Relaxed structures: FrTl2In

One point defect at a time was put into FrTl2In: In vacancy; Tl vacancy (site 2 of 2); Tl interstitial. The perfect cell has 32 atoms. Its lattice was held, and the atoms relaxed.

FrTl2In (P21/m), relaxed in PBEsol:
{"group": "P2_1/m", "cell": {"a": 6.913, "b": 4.933, "c": 9.2, "beta": 111.52}, "sites": [["Fr", "2e", 0.2095, 0.75, 0.4218], ["In", "2e", 0.3067, 0.25, 0.1118], ["Tl", "2e", 0.1436, 0.75, 0.8876], ["Tl", "2e", 0.4012, 0.25, 0.7967]]}

A neutral In vacancy in FrTl2In (P21/m), 32-atom cell, relaxed in PBEsol:
31
Lattice="0 -9.8668 0 3.5236 -4.9334 8.5646 -10.3019 0 8.542" pbc="T T T"
Fr -0.046 -6.167 3.526
Fr 0.016 -11.1 3.627
Fr -3.461 -8.644 4.934
Fr -3.461 -3.69 4.934
Tl -6.854 -8.627 6.832
Tl -6.854 -3.707 6.832
Tl -0.039 -8.681 6.89
Tl -0.039 -3.653 6.89
Tl -2.049 -11.1 7.61
In 1.869 -11.1 7.598
Tl -8.862 -6.167 7.614
Tl -2.016 -6.167 7.56
Tl -8.866 -1.233 7.639
In -5.156 -11.1 7.669
In -5.114 -6.167 7.656
Tl 2.215 -13.767 9.2
Tl 2.215 -8.433 9.2
Tl -4.766 -8.623 9.528
Tl -4.766 -3.71 9.528
In -8.53 -8.638 9.56
In -1.673 -8.638 9.601
In -8.53 -3.696 9.56
In -1.673 -3.696 9.601
Tl 0.159 -6.167 10.057
Tl 0.112 -11.1 10.189
Tl -6.839 -11.1 10.4
Tl -6.84 -6.167 10.364
Fr -3.385 -11.1 12.195
Fr -3.336 -6.167 12.164
Fr -6.851 -8.552 13.578
Fr -6.851 -3.782 13.578

A neutral Tl vacancy (site 2 of 2) in FrTl2In (P21/m), 32-atom cell, relaxed in PBEsol:
31
Lattice="0 -9.8668 0 3.5236 -4.9334 8.5646 -10.3019 0 8.542" pbc="T T T"
Fr 0.053 -11.1 3.456
Fr 0.193 -6.167 3.495
Fr -3.351 -8.642 4.879
Fr -3.351 -3.692 4.879
Tl -6.715 -8.814 6.714
Tl -6.715 -3.52 6.714
Tl 0.019 -8.246 6.896
Tl 0.019 -4.087 6.896
In 1.502 -11.1 7.339
Tl -1.712 -11.1 7.396
Tl -8.713 -1.233 7.609
In -4.788 -11.1 7.707
Tl -2.545 -6.167 7.739
In 2.105 -6.167 7.763
In -6.184 -6.167 8.458
Tl 2.21 -13.413 9.47
Tl 2.21 -8.787 9.47
In -1.676 -8.712 9.492
Tl -4.791 -8.63 9.524
In -8.376 -8.547 9.473
In -8.376 -3.787 9.473
Tl -4.791 -3.704 9.524
In -1.676 -3.621 9.492
Tl 0.014 -6.167 10.093
Tl -6.782 -11.1 10.281
Tl 0.091 -11.1 10.283
Fr -3.364 -6.167 12.077
Fr -3.337 -11.1 12.258
Fr -6.777 -8.588 13.501
Fr -6.777 -3.745 13.501
Tl -5.696 -11.1 16.175

A neutral Tl interstitial in FrTl2In (P21/m), 32-atom cell, relaxed in PBEsol:
33
Lattice="0 -9.8668 0 3.5236 -4.9334 8.5646 -10.3019 0 8.542" pbc="T T T"
Fr -0.283 -6.167 3.448
Fr 0.005 -11.1 3.566
Fr -3.429 -8.634 4.936
Fr -3.429 -3.7 4.936
Tl 2.262 -6.167 5.706
Tl -6.766 -8.814 6.802
Tl 0.112 -8.233 6.815
Tl 0.112 -4.101 6.815
Tl -6.766 -3.52 6.802
In 1.51 -11.1 7.201
Tl -1.736 -11.1 7.377
Tl -8.875 -1.233 7.417
In -5.445 -6.167 7.615
Tl -2.312 -6.167 7.626
In -4.787 -11.1 7.695
Tl -8.942 -6.167 7.698
In 2.07 -6.167 8.637
Tl 2.221 -13.201 9.29
Tl 2.221 -8.999 9.29
In -1.705 -8.666 9.409
In -1.705 -3.668 9.409
In -8.52 -8.648 9.467
Tl -4.792 -8.526 9.528
Tl -4.792 -3.808 9.528
In -8.52 -3.685 9.467
Tl -6.823 -11.1 10.077
Tl -0.002 -11.1 10.22
Tl -0.278 -6.167 10.424
Tl -6.959 -6.167 10.561
Fr -3.211 -11.1 12.04
Fr -3.512 -6.167 12.227
Fr -6.496 -13.123 13.309
Fr -6.496 -9.077 13.309
